Relaxed structures: amorphous Si68B20P12 oxide

A learned potential made each cell by melting and quenching, and DFT then relaxed it at 0 K.

A cell of the glass, with its volume free (B6O65P4Si23), relaxed in r2SCAN+rVV10:
98
Lattice="11.5306 0 0 0 11.5306 0 0 0 11.5306" pbc="T T T"
O 10.686 7.564 0.128
O 1.468 7.917 0.053
P 2.026 6.493 0.293
O 5.916 7.641 0.334
O 8.437 8.794 0.319
Si 10.988 2.24 0.367
O 8.197 6.256 0.37
Si 6.558 6.16 0.459
Si 9.222 7.47 0.738
B 0.261 8.358 0.683
O 0.16 9.79 0.735
O 5.087 3.258 0.829
O 11.244 0.793 1.042
O 5.065 11.429 1.365
O 10.265 3.156 1.499
O 7.608 3.325 1.534
O 1.898 5.779 1.559
Si 11.488 10.932 1.844
Si 6.12 3.85 1.921
O 6.176 5.471 1.878
O 0.437 7.911 2.153
Si 8.958 3.296 2.406
O 9.5 7.453 2.406
O 10.251 10.411 2.848
Si 5.184 0.18 2.949
O 1.145 11.278 2.95
P 10.911 7.403 3.064
O 9.038 4.722 3.234
O 6.714 0.569 3.351
O 4.236 1.448 3.385
O 5.661 3.359 3.368
O 8.787 2.156 3.531
O 11.16 5.95 3.527
O 4.818 10.322 3.726
B 4.531 2.717 3.826
P 10.099 5.032 4.342
O 10.975 8.256 4.321
Si 7.702 1.336 4.379
O 10.916 3.723 4.36
Si 10.38 9.805 4.362
Si 0.981 0.199 4.515
O 0.436 1.716 4.624
O 3.789 3.4 4.756
O 5.445 7.891 4.839
Si 5.237 9.49 5.048
O 9.016 9.418 5.123
B 0.135 2.901 5.183
O 11.409 10.728 5.169
O 8.58 0.334 5.288
O 2.33 0.113 5.371
O 6.882 2.175 5.491
O 9.601 5.632 5.558
O 4.813 5.799 5.718
O 6.567 10.171 5.674
B 5.413 7.009 5.903
Si 8.109 10.465 5.929
Si 4.18 4.357 6.046
O 4.62 1.05 6.128
O 4.094 9.597 6.19
O 0.47 3.361 6.408
Si 3.126 0.667 6.656
Si 5.802 2.015 6.678
O 5.233 3.504 6.941
O 2.798 4.517 6.879
O 5.976 7.379 7.122
O 2.441 1.934 7.354
Si 1.749 3.389 7.399
B 4.241 10.124 7.453
O 8.369 10.466 7.528
O 3.365 11.097 7.832
O 6.381 1.311 8.012
O 10.877 10.526 8.024
O 5.284 9.746 8.244
Si 5.883 8.248 8.48
P 9.554 10.885 8.488
O 9.328 0.886 8.74
O 1.273 3.699 8.898
O 7.268 8.426 9.334
O 4.788 7.574 9.458
Si 6.162 1.532 9.607
O 5.538 3 9.725
O 9.095 10.253 9.846
B 8.953 1.493 9.945
O 5.081 0.545 10.326
O 7.638 1.521 10.306
Si 1.685 4.013 10.426
Si 7.851 9.422 10.497
O 3.289 3.89 10.624
O 1.43 5.621 10.642
O 9.93 2.05 10.691
Si 4.88 3.893 10.876
O 5.823 5.239 10.856
Si 4.556 7.955 11.014
O 6.744 10.408 11.072
O 4.264 9.547 11.21
O 0.787 3.026 11.37
Si 5.235 10.856 11.394
O 3.527 6.804 11.491

A cell of the glass, with its volume free (B8O68P4Si23), relaxed in r2SCAN+rVV10:
103
Lattice="11.5168 0 0 0 11.5168 0 0 0 11.5168" pbc="T T T"
Si 1.779 3.735 0.036
Si 6.023 2.795 0.138
O 6.786 1.371 0.228
Si 8.478 4.726 0.184
O 0.441 6.736 0.172
O 1.617 0.321 0.301
O 2.756 2.474 0.322
O 7.041 4.048 0.36
O 10.869 10.602 0.442
Si 7.44 0.016 0.706
O 7.515 8.043 0.698
Si 0.938 10.43 0.781
P 2.671 1.16 1.113
O 6.407 10.359 1.132
O 10.881 2.012 1.2
O 3.895 0.412 1.381
O 1.348 4.5 1.421
O 5.106 2.954 1.477
O 9.123 5.269 1.578
Si 1.073 6.093 1.57
O 5.028 8.079 1.643
Si 6.476 8.84 1.683
O 2.46 6.961 1.754
O 8.478 0.39 1.881
O 1.391 10.255 2.325
O 1.904 1.625 2.42
B 10.744 1.959 2.546
Si 3.696 7.701 2.497
O 11.403 6.276 2.639
Si 9.842 5.902 2.891
Si 5.257 2.75 3.055
O 9.592 9.835 3.096
O 10.688 0.736 3.176
O 10.553 3.113 3.231
O 7.113 8.858 3.191
O 3.217 9.047 3.223
B 2.459 10.171 3.216
Si 9.314 11.418 3.168
O 9.138 7.278 3.3
O 6.382 1.663 3.472
B 2.494 2.066 3.598
O 3.814 2.398 3.703
O 5.818 4.137 3.71
O 4.189 6.725 3.71
Si 8.642 8.705 3.751
B 9.542 3.594 4.02
O 9.55 4.951 4.17
O 2.763 11.112 4.171
O 8.379 0.221 4.453
O 8.535 2.843 4.524
O 2.06 5.528 4.474
Si 7.523 1.593 4.641
O 1.686 2.162 4.677
B 5.675 4.961 4.752
P 3.344 6.066 4.885
O 6.71 5.735 5.192
O 4.427 5.067 5.408
O 8.871 8.922 5.362
Si 3.45 11.234 5.667
O 4.965 0.268 5.787
B 2.177 2.046 5.951
O 3.244 7.18 5.989
O 5.719 8.105 5.963
O 6.856 1.611 6.096
O 3.473 9.743 6.295
O 2.53 0.815 6.446
Si 6.643 6.804 6.395
B 8.913 8.309 6.553
Si 4.221 8.362 6.591
B 5.738 1.047 6.656
O 2.345 3.21 6.652
O 8.123 7.279 6.878
O 9.824 8.766 7.561
O 5.998 6.199 7.732
O 4.485 3.583 7.913
O 5.443 1.273 7.958
P 2.957 3.483 8.075
O 2.552 5.025 8.25
O 4.398 8.204 8.196
O 7.156 3.393 8.594
Si 5.758 2.767 8.711
Si 5.357 7.091 8.907
O 2.435 2.606 9.114
P 10.057 8.88 9.068
O 10.299 10.358 9.368
O 11.296 8.091 9.469
Si 2.928 5.81 9.627
O 2.115 7.203 9.694
O 4.483 6.136 9.831
O 6.461 7.803 9.828
O 8.898 8.402 9.91
O 5.193 2.756 10.286
O 10.323 1.224 10.364
Si 0.965 7.814 10.617
O 8.329 6.023 10.726
Si 7.757 7.509 10.719
O 0.461 3.304 10.753
Si 9.964 11.235 10.755
O 2.626 4.884 10.868
O 8.407 10.956 11.03
O 9.456 3.624 11.078
Si 10.637 2.566 11.225
O 1.398 9.193 11.338

A cell of the glass, with its volume free (B6O65P4Si23), relaxed in r2SCAN+rVV10:
98
Lattice="10.9577 0 0 0 10.9577 0 0 0 10.9577" pbc="T T T"
O 3.553 0.247 0.106
O 0.474 8.595 0.24
Si 6.672 0.216 0.446
Si 0.145 2.251 0.374
B 4.306 3.662 0.379
O 5.602 4.082 0.402
B 0.236 4.971 0.53
Si 7.098 4.653 0.591
O 2.336 6.916 0.733
O 1.457 1.453 0.751
Si 3.884 7.404 0.859
O 8.024 0.916 1.005
O 8.032 3.459 1.122
O 3.392 4.073 1.345
Si 2.719 0.726 1.41
O 8.931 9.251 1.544
O 3.923 8.824 1.61
O 5.681 0.163 1.718
O 10.206 2.165 1.729
Si 8.617 2.157 1.809
O 7.178 5.7 1.805
O 10.804 4.959 1.869
O 4.705 6.452 1.864
O 3.649 1.753 2.3
O 2.298 10.544 2.471
Si 6.137 6.638 2.586
O 6.742 8.115 2.559
Si 3.267 3.261 2.752
Si 8.07 9.013 2.92
Si 3.333 9.413 3.001
P 10.827 5.521 3.287
Si 5.858 10.899 3.298
O 8.297 2.077 3.447
O 1.776 3.097 3.38
O 1.263 6.131 3.535
O 9.704 6.47 3.51
O 7.354 10.375 3.495
O 4.267 3.92 3.842
O 4.577 10.098 3.827
O 2.674 8.305 3.943
O 5.957 1.406 4.123
O 5.877 6.106 4.093
O 10.659 4.293 4.241
O 8.825 8.543 4.213
O 6.78 3.719 4.424
P 7.187 2.256 4.483
Si 1.521 7.414 4.643
Si 0.93 3.312 4.745
Si 5.435 4.68 4.65
B 9.752 7.609 4.694
O 0.118 8.155 4.699
O 0.174 2.103 5.575
O 1.932 4.01 5.769
O 7.702 1.937 5.886
O 9.31 6.909 5.862
O 1.953 6.693 5.987
O 5.205 4.798 6.212
O 1.996 0.698 6.604
P 0.818 1.48 6.93
O 5.966 0.52 7.147
B 9.744 6.843 7.136
O 4.371 9.802 7.14
Si 7.015 1.693 7.428
Si 2.099 4 7.39
O 2.279 8.627 7.357
B 3.604 8.706 7.43
B 4.751 0.034 7.609
Si 1.565 7.084 7.629
O 10.918 7.345 7.586
O 10.621 0.716 7.67
O 3.591 3.451 7.706
Si 5.045 4.138 7.681
O 1.056 2.768 7.835
O 4.298 7.542 7.76
O 6.255 3.053 7.868
O 1.798 5.415 8.04
O 8.926 6.21 8.076
O 8.225 1.286 8.402
O 4.051 0.744 8.551
O 5.101 5.285 8.804
Si 5.156 6.909 8.942
O 6.7 7.335 8.852
Si 9.632 0.7 9.001
Si 8.076 6.643 9.355
O 1.81 7.43 9.352
O 9.44 10.255 9.788
Si 4.328 1.235 10.041
O 10.273 1.715 10.069
O 7.725 5.295 10.218
O 5.936 1.12 10.296
O 8.787 7.734 10.314
O 3.899 2.767 10.378
O 4.598 7.388 10.384
P 1.164 7.397 10.717
O 0.241 6.107 10.76
O 7.119 9.762 10.782
O 0.498 3.782 10.929
Si 8.696 9.24 10.867

A cell of the glass, with its volume free (B6O65P4Si23), relaxed in r2SCAN+rVV10:
98
Lattice="11.1738 0 0 0 11.1738 0 0 0 11.1738" pbc="T T T"
Si 5.768 3.768 0.247
O 4.436 4.643 0.528
O 6.139 8.914 0.522
O 8.823 5.14 0.613
O 10.556 3.177 0.67
O 8.077 10.65 0.714
P 2.679 10.904 0.874
O 6.863 6.438 1.104
Si 9.629 10.51 1.116
O 4.317 7.128 1.201
O 10.357 9.057 1.228
O 3.925 0.213 1.438
O 6.743 3.244 1.432
Si 5.839 7.653 1.468
O 0.925 7.09 1.903
O 1.62 10.444 1.922
Si 11.076 3.292 2.213
O 9.862 0.248 2.435
O 1.263 2.408 2.405
B 6.607 2.398 2.5
O 0.231 4.832 2.547
Si 11.006 8.245 2.459
B 0.097 6.165 2.551
O 8.476 9.027 2.827
O 7.605 1.608 2.984
O 5.385 2.362 3.075
O 6.206 7.908 3.071
O 9.932 2.725 3.207
O 10.269 6.928 3.176
B 1.102 10.445 3.207
Si 9.135 1.328 3.4
O 0.458 9.294 3.544
P 7.449 8.601 3.769
Si 1.699 1.888 3.885
O 1.223 0.334 4.044
O 3.225 2.012 4.323
Si 4.791 1.698 4.404
O 4.937 0.102 4.51
O 6.791 9.837 4.469
O 9.204 0.786 4.925
O 0.922 2.914 4.871
O 8.053 7.7 4.905
B 5.502 10.139 4.908
O 4.997 5.615 5.557
O 5.531 2.367 5.679
O 4.867 9.257 5.75
O 9.902 9.501 5.651
O 2.826 4.392 5.969
Si 1.298 3.869 6.105
Si 9.192 8.102 6.084
Si 9.751 11.045 6.144
O 0.338 5.151 6.156
P 4.083 5.099 6.56
O 10.31 7.063 6.556
O 11.126 0.535 6.739
B 0.046 6.16 7.032
B 5.473 9.114 6.964
Si 5.754 2.822 7.201
O 1.091 2.935 7.399
O 8.276 8.358 7.376
O 6.323 10.106 7.37
O 8.731 10.962 7.424
O 9.604 2.425 7.525
O 4.681 4.018 7.538
O 7.231 3.402 7.572
O 3.473 6.144 7.563
Si 11.108 1.847 7.702
O 5.312 8.03 7.754
Si 7.792 9.761 7.991
O 5.441 1.556 8.169
O 0.677 6.216 8.261
Si 8.426 2.855 8.543
Si 4.13 7.3 8.521
O 2.971 8.393 8.821
O 0.195 1.576 9.262
O 1.102 10.31 9.284
O 7.702 1.73 9.485
Si 6.099 1.407 9.65
O 9.211 3.849 9.553
O 7.773 9.602 9.576
Si 0.959 6.35 9.871
O 4.728 6.638 9.865
Si 1.92 9.046 9.857
O 8.078 6.85 10.038
Si 0.574 0.366 10.214
O 0.834 7.921 10.238
O 5.908 11.158 10.364
O 5.336 2.515 10.534
O 6.743 4.735 10.51
O 2.405 5.93 10.541
O 11.081 5.398 10.579
Si 9.942 4.333 10.896
Si 6.968 10.049 10.898
P 7.661 5.896 11.048
O 10.467 0.026 11.084
O 2.793 9.611 11.139
O 1.879 0.748 11.155
Si 3.9 6.078 11.163

A cell of the glass, with its volume free (B8O68P4Si23), relaxed in r2SCAN+rVV10:
103
Lattice="11.1566 0 0 0 11.1566 0 0 0 11.1566" pbc="T T T"
O 8.103 5.315 0.081
O 9.356 0.828 0.247
O 2.88 5.341 0.187
Si 3.532 3.874 0.411
Si 1.611 6.317 0.42
O 5.34 0.696 0.468
Si 7.301 6.674 0.507
O 7.242 2.152 0.587
P 8.783 2.208 0.559
O 9.667 9.494 0.818
O 2.47 2.959 1.204
O 5.91 6.261 1.205
O 4.86 3.892 1.39
O 8.053 7.614 1.571
Si 4.77 0.341 1.966
O 9.195 2.696 1.956
O 1.249 6.311 1.993
Si 9.175 8.642 2.082
O 4.46 9.915 2.114
Si 5.771 4.971 2.169
O 3.399 1.095 2.269
B 2.811 2.333 2.41
O 7.294 4.456 2.427
O 9.962 5.162 2.445
O 10.385 7.769 2.672
Si 8.81 4.103 2.821
Si 11.037 6.308 2.823
O 5.94 0.776 2.999
B 3.784 9.361 3.177
O 2.405 9.469 3.24
O 8.735 9.72 3.219
O 2.58 2.918 3.59
O 5.129 5.414 3.557
O 2.732 6.336 4.173
O 4.499 8.743 4.161
O 11.122 10.159 4.28
O 8.843 3.921 4.418
O 0.308 6.148 4.399
Si 5.834 1.415 4.492
O 6.907 2.632 4.537
Si 1.489 9.693 4.557
Si 9.55 9.954 4.608
O 4.365 1.833 4.813
Si 4.065 5.503 4.769
B 3.262 2.752 4.894
B 7.693 3.589 5.104
P 1.566 6.654 5.146
O 3.719 4.074 5.332
O 1.437 8.203 5.309
O 9.394 8.479 5.317
O 2.229 10.841 5.403
O 8.942 11.136 5.524
O 6.351 0.306 5.573
Si 4.899 8.245 5.643
O 4.625 6.643 5.79
O 6.536 8.402 5.831
O 2.308 2.167 5.898
O 7.382 4.222 6.276
O 1.84 5.958 6.412
Si 7.69 0.42 6.469
P 2.073 0.806 6.549
P 9.651 7.903 6.727
O 4.124 9.17 6.719
O 10.441 6.688 6.8
B 6.944 7.91 7.033
O 7.723 1.894 7.149
O 0.824 0.644 7.285
O 3.373 0.449 7.419
O 8.252 7.711 7.39
O 10.26 9.148 7.474
Si 6.989 3.294 7.566
O 5.398 3.278 7.837
O 7.608 10.604 7.765
B 2.208 5.798 7.926
O 5.992 7.584 7.929
O 3.176 4.752 7.999
Si 3.882 10.162 7.98
O 2.699 7.077 8.363
O 0.996 5.461 8.562
Si 4.438 4.218 8.779
B 10.482 9.046 8.841
O 5.269 10.316 8.826
O 7.611 3.862 8.938
O 2.801 9.552 9.029
O 9.61 5.431 9.099
Si 6.752 10.82 9.121
O 5.371 5.456 9.339
Si 11.003 6.203 9.343
Si 5.671 7.033 9.403
O 10.779 7.841 9.38
Si 2.948 8.034 9.611
O 10.25 10.188 9.567
O 6.624 1.204 9.681
Si 8.645 4.518 9.946
O 4.039 3.348 10.118
O 4.488 7.858 10.094
O 7.005 7.392 10.262
O 7.686 10.179 10.316
O 9.342 3.168 10.668
Si 9.228 10.43 10.772
O 0.194 5.89 10.922
O 2.035 7.751 10.931
B 6.329 1.352 11.002

A cell of the glass, with its volume free (B6O65P4Si23), relaxed in r2SCAN+rVV10:
98
Lattice="11.1593 0 0 0 11.1593 0 0 0 11.1593" pbc="T T T"
O 2.795 7.637 0.143
O 0.895 5.577 0.357
Si 5.834 6.862 0.528
O 7.452 6.65 0.702
Si 2.066 9.023 0.707
O 4.458 1.827 1.073
O 8.768 1.973 1.142
Si 1.76 6.708 1.073
O 0.888 8.09 1.43
B 8.347 6.965 1.66
O 4.839 4.258 1.773
O 9.503 6.256 1.877
O 2.874 9.795 1.872
O 5.143 6.975 1.963
P 5.007 2.853 2.111
O 6.47 2.403 2.3
O 8.406 4.235 2.279
B 9.565 4.951 2.257
O 2.62 6.041 2.28
Si 8.067 2.657 2.449
O 8.114 8.062 2.503
O 10.772 4.394 2.601
Si 3.995 6.544 3.01
O 2.123 3.425 3.095
O 4.287 2.4 3.424
Si 3.294 9.469 3.395
O 4.69 10.307 3.537
O 7.152 10.931 3.506
Si 0.628 3.808 3.678
O 3.535 7.93 3.728
B 2.987 2.644 3.825
O 8.387 2.29 4.01
O 7.23 6.353 3.956
P 7.753 7.834 4.009
O 4.66 5.604 4.16
O 6.361 8.611 4.192
P 6.104 10.175 4.163
O 0.125 2.385 4.328
O 2.165 10.029 4.401
Si 6.125 5.512 4.842
O 6.698 4.019 4.94
O 0.768 4.865 4.911
O 2.629 2.024 4.986
O 8.745 8.146 5.02
Si 7.476 2.658 5.322
O 6.295 1.602 5.597
Si 1.09 1.909 5.559
O 5.803 10.457 5.687
Si 1.534 10.123 5.868
O 0.865 0.412 6.047
B 5.774 0.558 6.262
O 6.144 6.18 6.284
O 0.392 9.046 6.262
Si 0.651 4.572 6.505
O 8.345 2.779 6.711
O 0.884 2.979 6.742
O 3.512 7.546 6.832
O 2.701 9.948 7.028
O 10.365 5.017 7.062
O 1.83 5.343 7.301
O 5.246 0.657 7.522
P 2.974 8.548 7.733
Si 6.531 6.029 7.825
Si 0.08 8.676 7.818
O 10.194 1.315 7.927
O 8.112 5.862 8.043
O 10.203 7.485 7.979
Si 8.714 1.955 8.071
O 7.715 0.696 8.201
Si 9.696 5.97 8.186
O 5.783 4.72 8.438
O 1.573 8.235 8.418
O 6.045 7.374 8.543
B 2.161 5.018 8.582
O 10.673 9.948 8.642
Si 6.257 0.315 8.751
O 3.888 8.927 8.946
Si 10.862 0.341 9.042
O 3.327 5.456 9.112
O 6.302 9.914 9.073
O 1.288 0.669 9.176
O 1.29 4.247 9.328
Si 5.449 8.597 9.365
O 8.666 2.705 9.544
Si 4.678 4.744 9.629
O 10.157 5.504 9.67
O 4.273 3.23 10.029
B 2.122 0.095 10.085
O 5.865 1.163 10.065
O 3.342 0.649 10.286
Si 0.165 4.66 10.408
O 10.159 0.754 10.461
Si 4.461 1.745 10.607
O 5.298 5.65 10.789
O 1.698 10.125 10.755
Si 9.529 2.202 10.873
O 5.561 8.272 10.932
O 10.68 3.338 11.087
